Relaxed structures: P6322 Ni3N(0001) on F-43m AlSb(111)B

4 cells of Ni3N(0001) on 4 of AlSb(111)B, with [2-1-10] along [10-1]; the film is strained by −4.6% and −4.6% in the plane and +6.0% along its normal. The learned potential PET-MAD placed the film on the substrate, for up to three pairs of terminations. DFT then relaxed up to 6 Å on each side of the interface, with the rest of the substrate held and the rest of the film rigid, and the same atoms of each slab alone.

The interface (28 Al, 24 N, 72 Ni and 28 Sb atoms), relaxed in r2SCAN+rVV10:
152
Lattice="8.7189 0 0 4.3594 7.5508 0 0 0 50.4" pbc="T T F"
Sb 10.894 6.284 6.507
Al 10.907 4.047 8.209
Al 8.963 7.416 8.205
Al 12.833 7.406 8.194
Sb 2.177 1.253 8.729
Al 6.552 3.776 9.134
Sb 6.549 1.225 9.429
Sb 4.342 5.051 9.43
Sb 8.759 5.056 9.429
Al 2.178 1.259 11.693
Al 6.54 1.268 12.066
Al 4.369 5.029 12.066
Al 8.71 5.028 12.066
Sb 4.359 2.517 12.845
Sb 8.719 2.517 12.845
Sb 6.539 6.292 12.845
Sb 10.899 6.292 12.845
Al 4.359 2.517 15.515
Al 8.719 2.517 15.515
Al 6.539 6.292 15.515
Al 10.899 6.292 15.515
Sb 0 0 16.405
Sb 4.359 0 16.405
Sb 2.18 3.775 16.405
Sb 6.539 3.775 16.405
Al 0 0 19.074
Al 4.359 0 19.074
Al 2.18 3.775 19.074
Al 6.539 3.775 19.074
Sb 2.18 1.258 19.964
Sb 6.539 1.258 19.964
Sb 4.359 5.034 19.964
Sb 8.719 5.034 19.964
Al 2.18 1.258 22.634
Al 6.539 1.258 22.634
Al 4.359 5.034 22.634
Al 8.719 5.034 22.634
Sb 4.359 2.517 23.524
Sb 8.719 2.517 23.524
Sb 6.539 6.292 23.524
Sb 10.899 6.292 23.524
Al 8.711 2.565 26.148
Al 4.337 2.481 26.154
Al 6.478 6.265 26.166
Al 10.859 6.343 26.291
Sb 8.756 0.098 27.107
Sb 2.199 3.746 27.07
Sb 6.494 3.738 27.07
Sb 4.201 0.016 27.166
Al 0.625 0.824 29.726
Al 2.382 3.287 29.749
Sb 8.873 4.968 29.724
Sb 6.432 0.771 29.755
Al 6.534 3.496 29.784
Sb 4.427 5.275 29.783
Al 7.736 7.514 29.839
Ni 1.504 2.186 31.613
Ni 5.906 7.234 31.571
Ni 8.045 0.978 31.73
Ni 8.066 3.511 31.684
Ni 3.721 3.557 31.683
Ni 5.887 2.261 31.779
Ni 5.893 4.732 31.791
Ni 10.3 4.701 31.784
Ni 8.069 6.07 31.818
Ni 3.637 1.009 31.869
Ni 3.72 6.147 31.934
Ni 10.117 7.28 31.866
N 4.409 2.317 32.845
N 8.785 2.267 32.814
N 6.577 6.036 32.864
N 10.92 6.025 32.891
Ni 0.777 0.976 33.921
Ni 5.106 1.035 34.027
Ni 2.92 2.311 33.96
Ni 7.312 2.282 33.953
Ni 5.161 3.546 33.991
Ni 9.501 3.514 33.975
Ni 2.931 4.76 34.018
Ni 7.3 4.759 33.99
Ni 5.139 6.076 34.018
Ni 9.47 6.074 34.025
Ni 7.34 7.309 33.972
Ni 11.687 7.304 34.026
N 2.222 1.017 35.077
N 6.592 1.032 35.102
N 4.402 4.794 35.112
N 8.76 4.78 35.106
Ni 3.681 0.994 36.216
Ni 8.057 0.999 36.212
Ni 1.507 2.298 36.197
Ni 5.871 2.302 36.226
Ni 3.645 3.527 36.212
Ni 8.002 3.531 36.219
Ni 5.869 4.766 36.225
Ni 10.228 4.766 36.223
Ni 3.698 6.076 36.233
Ni 8.047 6.069 36.219
Ni 5.831 7.319 36.212
Ni 10.187 7.317 36.223
N 4.402 2.277 37.327
N 8.762 2.277 37.327
N 6.582 6.053 37.327
N 10.941 6.053 37.327
Ni 2.938 2.3 38.448
Ni 7.297 2.3 38.448
Ni 5.117 6.076 38.448
Ni 9.477 6.076 38.448
Ni 0.754 0.997 38.45
Ni 5.114 0.997 38.45
Ni 5.154 3.534 38.451
Ni 9.513 3.534 38.451
Ni 2.934 4.772 38.45
Ni 7.293 4.772 38.45
Ni 7.333 7.309 38.451
Ni 11.693 7.309 38.451
N 2.222 1.018 39.564
N 6.581 1.018 39.564
N 4.402 4.794 39.564
N 8.761 4.794 39.564
Ni 3.694 1 40.674
Ni 8.053 1 40.674
Ni 1.502 2.305 40.672
Ni 5.861 2.305 40.672
Ni 3.645 3.529 40.671
Ni 8.005 3.529 40.671
Ni 5.873 4.775 40.674
Ni 10.233 4.775 40.674
Ni 3.682 6.08 40.672
Ni 8.041 6.08 40.672
Ni 5.825 7.305 40.671
Ni 10.185 7.305 40.671
N 4.401 2.279 41.812
N 8.761 2.279 41.812
N 6.581 6.054 41.812
N 10.94 6.054 41.812
Ni 0.787 0.991 42.923
Ni 5.146 0.991 42.923
Ni 2.918 2.281 42.93
Ni 7.277 2.281 42.93
Ni 5.146 3.564 42.928
Ni 9.505 3.564 42.928
Ni 2.966 4.766 42.923
Ni 7.326 4.766 42.923
Ni 5.098 6.056 42.93
Ni 9.457 6.056 42.93
Ni 7.325 7.34 42.928
Ni 11.685 7.34 42.928
N 2.223 1.02 43.927
N 6.582 1.02 43.927
N 4.402 4.796 43.927
N 8.762 4.796 43.927

The strained slab of P6322 Ni3N(0001) alone (24 N and 72 Ni atoms), relaxed in r2SCAN+rVV10:
96
Lattice="8.7189 0 0 4.3594 7.5508 0 0 0 25.6" pbc="T T F"
Ni 3.634 3.576 6.749
Ni 7.993 3.576 6.748
Ni 5.814 7.351 6.748
Ni 10.173 7.351 6.748
Ni 3.637 0.97 6.754
Ni 7.997 0.97 6.754
Ni 1.542 2.28 6.753
Ni 5.901 2.28 6.752
Ni 5.817 4.745 6.755
Ni 10.176 4.745 6.754
Ni 3.721 6.056 6.753
Ni 8.081 6.056 6.752
N 4.394 2.277 7.691
N 8.753 2.277 7.691
N 6.573 6.053 7.691
N 10.933 6.052 7.691
Ni 0.736 1.003 8.918
Ni 5.095 1.003 8.918
Ni 2.938 2.306 8.921
Ni 7.297 2.306 8.921
Ni 5.143 3.524 8.921
Ni 9.503 3.524 8.921
Ni 2.915 4.778 8.918
Ni 7.275 4.779 8.917
Ni 5.118 6.082 8.922
Ni 9.477 6.082 8.921
Ni 7.323 7.3 8.921
Ni 11.683 7.299 8.921
N 2.21 1.022 10.004
N 6.57 1.022 10.004
N 4.39 4.797 10.004
N 8.75 4.797 10.004
Ni 3.674 1 11.135
Ni 8.034 1 11.136
Ni 1.495 2.301 11.131
Ni 5.855 2.301 11.131
Ni 3.64 3.54 11.136
Ni 8 3.54 11.135
Ni 5.854 4.776 11.136
Ni 10.214 4.776 11.135
Ni 3.675 6.077 11.131
Ni 8.034 6.077 11.131
Ni 5.82 7.315 11.135
Ni 10.18 7.315 11.136
N 4.391 2.28 12.244
N 8.75 2.28 12.244
N 6.57 6.056 12.244
N 10.93 6.056 12.244
Ni 0.743 1 13.367
Ni 5.102 1 13.367
Ni 2.926 2.303 13.365
Ni 7.285 2.303 13.365
Ni 5.142 3.537 13.368
Ni 9.502 3.537 13.368
Ni 2.922 4.775 13.367
Ni 7.282 4.775 13.367
Ni 5.106 6.079 13.365
Ni 9.465 6.079 13.365
Ni 7.322 7.312 13.368
Ni 11.681 7.312 13.368
N 2.21 1.021 14.481
N 6.57 1.021 14.481
N 4.39 4.797 14.481
N 8.749 4.797 14.481
Ni 3.682 1.003 15.591
Ni 8.042 1.003 15.591
Ni 1.49 2.308 15.589
Ni 5.85 2.308 15.589
Ni 3.634 3.532 15.588
Ni 7.993 3.532 15.588
Ni 5.862 4.778 15.591
Ni 10.221 4.778 15.591
Ni 3.67 6.083 15.589
Ni 8.03 6.083 15.589
Ni 5.814 7.308 15.588
Ni 10.173 7.308 15.588
N 4.389 2.282 16.729
N 8.749 2.282 16.729
N 6.569 6.057 16.729
N 10.929 6.057 16.729
Ni 0.775 0.994 17.84
Ni 5.135 0.994 17.84
Ni 2.906 2.284 17.846
Ni 7.266 2.284 17.846
Ni 5.134 3.567 17.845
Ni 9.494 3.567 17.845
Ni 2.955 4.769 17.84
Ni 7.314 4.769 17.84
Ni 5.086 6.059 17.846
Ni 9.446 6.059 17.846
Ni 7.314 7.343 17.845
Ni 11.673 7.343 17.845
N 2.211 1.023 18.844
N 6.57 1.023 18.844
N 4.391 4.799 18.844
N 8.75 4.799 18.844

The interface (28 Al, 24 N, 72 Ni and 28 Sb atoms), relaxed in r2SCAN+rVV10:
152
Lattice="8.7189 0 0 4.3594 7.5508 0 0 0 50.4" pbc="T T F"
Sb 4.366 0.295 7.195
Al 8.725 2.696 7.237
Sb 2.45 3.615 7.193
Sb 6.287 3.62 7.195
Al 6.704 6.192 7.234
Al 10.739 6.187 7.241
Sb 4.363 7.543 7.328
Al 4.37 0.004 9.881
Al 2.187 3.78 9.879
Al 6.548 3.781 9.88
Al 0.009 0.005 10.036
Sb 2.207 1.273 10.844
Sb 6.532 1.274 10.844
Sb 4.367 5.019 10.843
Sb 8.728 5.04 10.821
Al 2.18 1.258 13.498
Al 6.539 1.258 13.498
Al 4.359 5.034 13.498
Al 8.719 5.034 13.498
Sb 4.359 2.517 14.388
Sb 8.719 2.517 14.388
Sb 6.539 6.292 14.388
Sb 10.899 6.292 14.388
Al 4.359 2.517 17.058
Al 8.719 2.517 17.058
Al 6.539 6.292 17.058
Al 10.899 6.292 17.058
Sb 0 0 17.948
Sb 4.359 0 17.948
Sb 2.18 3.775 17.948
Sb 6.539 3.775 17.948
Al 0 0 20.617
Al 4.359 0 20.617
Al 2.18 3.775 20.617
Al 6.539 3.775 20.617
Sb 2.18 1.258 21.507
Sb 6.539 1.258 21.507
Sb 4.359 5.034 21.507
Sb 8.719 5.034 21.507
Al 2.18 1.258 24.177
Al 6.539 1.258 24.177
Al 4.359 5.034 24.177
Al 8.719 5.034 24.177
Sb 4.294 2.481 25.061
Sb 8.785 2.483 25.058
Sb 10.901 6.294 25.125
Sb 6.546 6.366 25.058
Sb 6.538 3.774 27.13
Al 4.258 2.476 27.822
Al 8.812 2.455 27.81
Al 10.912 6.298 27.837
Al 6.569 6.409 27.81
Sb 10.891 3.809 28.862
Sb 4.355 7.531 28.862
Sb 8.765 7.549 28.862
Al 6.561 3.802 29.605
Ni 3.672 1.246 31.088
Ni 7.989 1.282 31.051
Ni 10.182 2.566 31.095
Ni 3.65 3.781 31.059
Ni 10.206 5.034 31.102
Ni 7.98 6.282 31.052
Ni 12.342 6.331 31.102
Ni 5.776 7.542 31.094
Ni 10.147 7.534 31.109
Ni 5.73 2.565 31.32
Ni 8.016 3.689 31.327
Ni 5.888 5.098 31.332
N 2.187 1.266 32.106
N 6.562 1.229 32.164
N 4.312 5.051 32.17
N 8.75 5.083 32.171
Ni 9.448 1.3 33.298
Ni 2.936 2.515 33.297
Ni 11.603 5.061 33.331
Ni 9.475 6.32 33.325
Ni 7.247 7.543 33.294
Ni 11.63 7.536 33.321
Ni 5.093 1.277 33.37
Ni 7.294 2.497 33.387
Ni 5.047 3.779 33.387
Ni 9.442 3.788 33.371
Ni 7.286 5.084 33.392
Ni 5.092 6.297 33.371
N 4.339 0.008 34.443
N 8.731 0.036 34.442
N 2.199 3.767 34.446
N 6.542 3.787 34.453
Ni 3.641 1.298 35.554
Ni 8.009 1.294 35.571
Ni 5.782 2.533 35.578
Ni 10.146 2.526 35.562
Ni 3.646 3.766 35.577
Ni 8.008 3.764 35.58
Ni 5.83 5.076 35.573
Ni 10.188 5.068 35.559
Ni 7.966 6.31 35.575
Ni 12.329 6.311 35.562
Ni 5.832 7.548 35.56
Ni 10.184 7.544 35.561
N 2.183 1.275 36.68
N 6.542 1.275 36.68
N 4.363 5.05 36.68
N 8.722 5.05 36.68
Ni 5.078 1.297 37.801
Ni 9.437 1.297 37.801
Ni 2.935 2.531 37.803
Ni 7.294 2.531 37.803
Ni 5.074 3.769 37.803
Ni 9.433 3.769 37.803
Ni 7.258 5.073 37.801
Ni 11.617 5.073 37.801
Ni 5.114 6.306 37.803
Ni 9.474 6.306 37.803
Ni 7.254 7.545 37.803
Ni 11.613 7.545 37.803
N 4.362 0.016 38.917
N 8.722 0.016 38.917
N 6.542 3.791 38.917
N 10.901 3.791 38.917
Ni 3.642 1.302 40.025
Ni 8.002 1.302 40.025
Ni 5.786 2.526 40.024
Ni 10.145 2.526 40.024
Ni 3.654 3.772 40.027
Ni 8.014 3.772 40.027
Ni 5.822 5.078 40.025
Ni 10.181 5.078 40.025
Ni 7.965 6.302 40.024
Ni 12.325 6.302 40.024
Ni 5.834 7.548 40.027
Ni 10.193 7.548 40.027
N 2.182 1.276 41.165
N 6.541 1.276 41.165
N 4.362 5.051 41.165
N 8.721 5.051 41.165
Ni 5.058 1.278 42.282
Ni 9.418 1.278 42.282
Ni 2.926 2.562 42.281
Ni 7.286 2.562 42.281
Ni 5.107 3.764 42.275
Ni 9.466 3.764 42.275
Ni 7.238 5.053 42.282
Ni 11.598 5.053 42.282
Ni 5.106 6.337 42.281
Ni 9.466 6.337 42.281
Ni 7.286 7.539 42.275
Ni 11.646 7.539 42.275
N 4.363 0.017 43.28
N 8.722 0.017 43.28
N 6.543 3.793 43.28
N 10.902 3.793 43.28

The interface (28 Al, 24 N, 72 Ni and 28 Sb atoms), relaxed in r2SCAN+rVV10:
152
Lattice="8.7189 0 0 4.3594 7.5508 0 0 0 50.4" pbc="T T F"
Sb 10.894 6.284 6.906
Al 10.907 4.047 8.607
Al 8.963 7.416 8.604
Al 12.833 7.406 8.593
Sb 2.177 1.253 9.128
Al 6.552 3.776 9.533
Sb 6.549 1.225 9.828
Sb 4.342 5.051 9.829
Sb 8.759 5.056 9.828
Al 2.178 1.259 12.092
Al 6.54 1.268 12.465
Al 4.369 5.029 12.465
Al 8.71 5.028 12.465
Sb 4.359 2.517 13.244
Sb 8.719 2.517 13.244
Sb 6.539 6.292 13.244
Sb 10.899 6.292 13.244
Al 4.359 2.517 15.914
Al 8.719 2.517 15.914
Al 6.539 6.292 15.914
Al 10.899 6.292 15.914
Sb 0 0 16.804
Sb 4.359 0 16.804
Sb 2.18 3.775 16.804
Sb 6.539 3.775 16.804
Al 0 0 19.473
Al 4.359 0 19.473
Al 2.18 3.775 19.473
Al 6.539 3.775 19.473
Sb 2.18 1.258 20.363
Sb 6.539 1.258 20.363
Sb 4.359 5.034 20.363
Sb 8.719 5.034 20.363
Al 2.18 1.258 23.033
Al 6.539 1.258 23.033
Al 4.359 5.034 23.033
Al 8.719 5.034 23.033
Sb 4.359 2.517 23.923
Sb 8.719 2.517 23.923
Sb 6.539 6.292 23.923
Sb 10.899 6.292 23.923
Al 4.185 2.527 26.558
Al 8.742 2.565 26.587
Al 6.454 6.358 26.561
Al 10.898 6.38 26.684
Sb 6.432 3.773 27.25
Sb 4.23 0.043 27.513
Sb 8.753 0.122 27.615
Sb 10.843 3.845 27.648
Al 6.435 3.655 29.845
Al 3.893 0.099 30.219
Al 2.829 2.959 30.322
Al 0.848 0.259 30.436
Sb 6.703 0.772 30.355
Sb 8.879 4.98 30.395
Sb 4.242 5.226 30.463
N 1.276 2.036 30.618
N 4.233 1.833 30.835
Ni 8.265 2.672 30.933
N 6.737 6.837 31.155
N 10.991 6.25 31.584
Ni 6.406 5.013 31.84
Ni 5.779 2.649 31.974
Ni 1.48 2.378 32.513
Ni 10.154 4.952 32.543
Ni 8.132 6.435 32.468
Ni 8.047 1.052 32.588
Ni 3.628 3.802 32.623
Ni 3.763 1.389 32.665
Ni 3.671 6.18 32.747
Ni 10.271 7.538 32.683
Ni 5.942 7.43 32.799
N 6.428 3.755 33.342
N 4.399 0.038 33.75
N 2.126 3.656 33.682
N 4.438 7.481 33.798
Ni 7.273 2.529 34.47
Ni 7.189 5.01 34.478
Ni 5.111 3.713 34.629
Ni 0.777 1.251 34.833
Ni 2.898 2.437 34.824
Ni 9.371 3.768 34.761
Ni 2.882 4.935 34.844
Ni 9.407 6.217 34.799
Ni 7.296 -0.001 34.896
Ni 5.18 1.244 34.858
Ni 5.048 6.171 34.907
Ni 7.301 7.535 34.881
N 8.61 2.491 35.836
N 4.384 2.524 35.897
N 6.593 6.161 35.871
N 10.884 6.238 35.918
Ni 3.602 1.245 37.034
Ni 7.96 1.229 37.016
Ni 5.832 2.456 37.018
Ni 10.133 2.468 37.008
Ni 3.643 3.765 37.019
Ni 7.97 3.77 36.967
Ni 5.783 4.976 37.008
Ni 10.125 4.982 37.023
Ni 8.005 6.214 37.031
Ni 5.837 7.508 37.015
Ni 10.177 7.534 37.027
Ni 3.627 6.22 37.051
N 2.176 3.734 38.13
N 6.536 3.734 38.13
N 4.356 7.509 38.13
N 8.716 7.509 38.13
Ni 0.754 1.218 39.241
Ni 5.113 1.218 39.241
Ni 2.887 2.449 39.24
Ni 7.247 2.449 39.24
Ni 5.066 3.763 39.239
Ni 9.426 3.763 39.239
Ni 2.934 4.993 39.241
Ni 7.293 4.993 39.241
Ni 5.067 6.224 39.24
Ni 9.427 6.224 39.24
Ni 7.246 7.538 39.239
Ni 11.606 7.538 39.239
N 4.356 2.476 40.356
N 8.715 2.476 40.356
N 6.535 6.252 40.356
N 10.895 6.252 40.356
Ni 3.602 1.212 41.451
Ni 7.961 1.212 41.451
Ni 1.466 2.461 41.455
Ni 5.826 2.461 41.455
Ni 3.634 3.761 41.45
Ni 7.993 3.761 41.45
Ni 5.782 4.987 41.451
Ni 10.141 4.987 41.451
Ni 3.646 6.237 41.455
Ni 8.006 6.237 41.455
Ni 5.813 7.537 41.45
Ni 10.173 7.537 41.45
N 2.175 3.737 42.659
N 6.535 3.737 42.659
N 4.355 7.513 42.659
N 8.714 7.513 42.659
Ni 0.759 1.269 43.614
Ni 5.118 1.269 43.614
Ni 2.93 2.428 43.618
Ni 7.29 2.428 43.618
Ni 5.027 3.744 43.621
Ni 9.387 3.744 43.621
Ni 2.938 5.045 43.614
Ni 7.298 5.045 43.614
Ni 5.11 6.203 43.618
Ni 9.469 6.203 43.618
Ni 7.207 7.52 43.621
Ni 11.566 7.52 43.621

The strained slab of P6322 Ni3N(0001) alone (24 N and 72 Ni atoms), relaxed in r2SCAN+rVV10:
96
Lattice="8.7189 0 0 4.3594 7.5508 0 0 0 25.6" pbc="T T F"
N 4.348 2.484 6.816
N 8.708 2.484 6.816
N 6.528 6.259 6.816
N 10.888 6.259 6.816
Ni 3.598 1.245 7.775
Ni 7.957 1.245 7.775
Ni 1.439 2.458 7.775
Ni 5.798 2.458 7.775
Ni 3.649 3.756 7.772
Ni 8.008 3.756 7.772
Ni 5.778 5.02 7.775
Ni 10.137 5.02 7.775
Ni 3.618 6.234 7.775
Ni 7.978 6.234 7.775
Ni 5.829 7.532 7.772
Ni 10.188 7.532 7.772
N 2.171 3.746 8.879
N 6.53 3.746 8.879
N 4.35 7.521 8.879
N 8.71 7.521 8.879
Ni 0.751 1.224 10.008
Ni 5.111 1.224 10.008
Ni 2.882 2.462 10.005
Ni 7.241 2.462 10.005
Ni 5.069 3.772 10.015
Ni 9.429 3.772 10.015
Ni 2.931 5 10.008
Ni 7.291 5 10.008
Ni 5.061 6.237 10.005
Ni 9.421 6.237 10.005
Ni 7.249 7.548 10.015
Ni 11.609 7.548 10.015
N 4.35 2.483 11.117
N 8.709 2.483 11.117
N 6.529 6.259 11.117
N 10.889 6.259 11.117
Ni 3.597 1.231 12.238
Ni 7.957 1.231 12.238
Ni 1.454 2.464 12.237
Ni 5.814 2.464 12.237
Ni 3.64 3.768 12.231
Ni 7.999 3.768 12.231
Ni 5.777 5.006 12.238
Ni 10.137 5.006 12.238
Ni 3.634 6.24 12.237
Ni 7.993 6.24 12.237
Ni 5.819 7.544 12.231
Ni 10.179 7.544 12.231
N 2.174 3.745 13.351
N 6.533 3.745 13.351
N 4.354 7.521 13.351
N 8.713 7.521 13.351
Ni 0.751 1.229 14.461
Ni 5.111 1.229 14.461
Ni 2.885 2.46 14.46
Ni 7.244 2.46 14.46
Ni 5.064 3.774 14.46
Ni 9.423 3.774 14.46
Ni 2.931 5.005 14.461
Ni 7.291 5.005 14.461
Ni 5.065 6.235 14.46
Ni 9.424 6.235 14.46
Ni 7.244 7.549 14.46
Ni 11.603 7.549 14.46
N 4.353 2.488 15.577
N 8.713 2.488 15.577
N 6.533 6.263 15.577
N 10.892 6.263 15.577
Ni 3.599 1.223 16.671
Ni 7.959 1.223 16.671
Ni 1.464 2.473 16.675
Ni 5.823 2.473 16.675
Ni 3.631 3.773 16.67
Ni 7.991 3.773 16.67
Ni 5.779 4.998 16.671
Ni 10.139 4.998 16.671
Ni 3.644 6.248 16.675
Ni 8.003 6.248 16.675
Ni 5.811 7.548 16.67
Ni 10.17 7.548 16.67
N 2.173 3.748 17.879
N 6.532 3.748 17.879
N 4.353 7.524 17.879
N 8.712 7.524 17.879
Ni 0.756 1.281 18.834
Ni 5.115 1.281 18.834
Ni 2.928 2.439 18.838
Ni 7.287 2.439 18.838
Ni 5.025 3.756 18.842
Ni 9.384 3.756 18.842
Ni 2.936 5.056 18.834
Ni 7.295 5.056 18.834
Ni 5.107 6.215 18.838
Ni 9.467 6.215 18.838
Ni 7.205 7.531 18.842
Ni 11.564 7.531 18.842
